Relaxed structures: Fm-3m NiSi2(111) on I4/mmm In(101)

3 cells of NiSi2(111) on 4 of In(101), with [11-2] along [010]; the film is strained by +1.1% and +0.5% in the plane and −0.4% along its normal. The learned potential PET-MAD placed the film on the substrate, for up to three pairs of terminations. DFT then relaxed up to 6 Å on each side of the interface, with the rest of the substrate held and the rest of the film rigid, and the same atoms of each slab alone.

The strained slab of Fm-3m NiSi2(111) alone (12 Ni and 24 Si atoms), relaxed in r2SCAN+rVV10:
36
Lattice="6.614 0 0 3.307 5.7638 0 0 0 24" pbc="T T F"
Si 1.294 1.176 6.68
Si 4.601 3.097 6.68
Si 7.908 5.019 6.68
Ni 3.502 1.175 7.396
Ni 6.809 3.096 7.396
Ni 3.502 5.018 7.396
Si 5.711 1.175 8.087
Si 2.404 3.097 8.087
Si 5.711 5.018 8.088
Si 3.506 1.174 9.674
Si 6.813 3.095 9.674
Si 3.506 5.016 9.674
Ni 5.713 1.175 10.447
Ni 2.406 3.097 10.447
Ni 5.713 5.018 10.447
Si 1.308 1.177 11.213
Si 4.615 3.099 11.213
Si 7.922 5.02 11.213
Si 5.719 1.177 12.784
Si 2.412 3.098 12.784
Si 5.719 5.02 12.784
Ni 1.313 1.178 13.521
Ni 4.62 3.099 13.521
Ni 7.927 5.021 13.521
Si 3.522 1.177 14.305
Si 6.829 3.099 14.305
Si 3.522 5.02 14.305
Si 1.308 1.182 15.884
Si 4.615 3.104 15.884
Si 7.922 5.025 15.884
Ni 3.516 1.183 16.589
Ni 6.823 3.105 16.589
Ni 3.516 5.026 16.589
Si 5.726 1.184 17.341
Si 2.419 3.105 17.341
Si 5.726 5.027 17.341
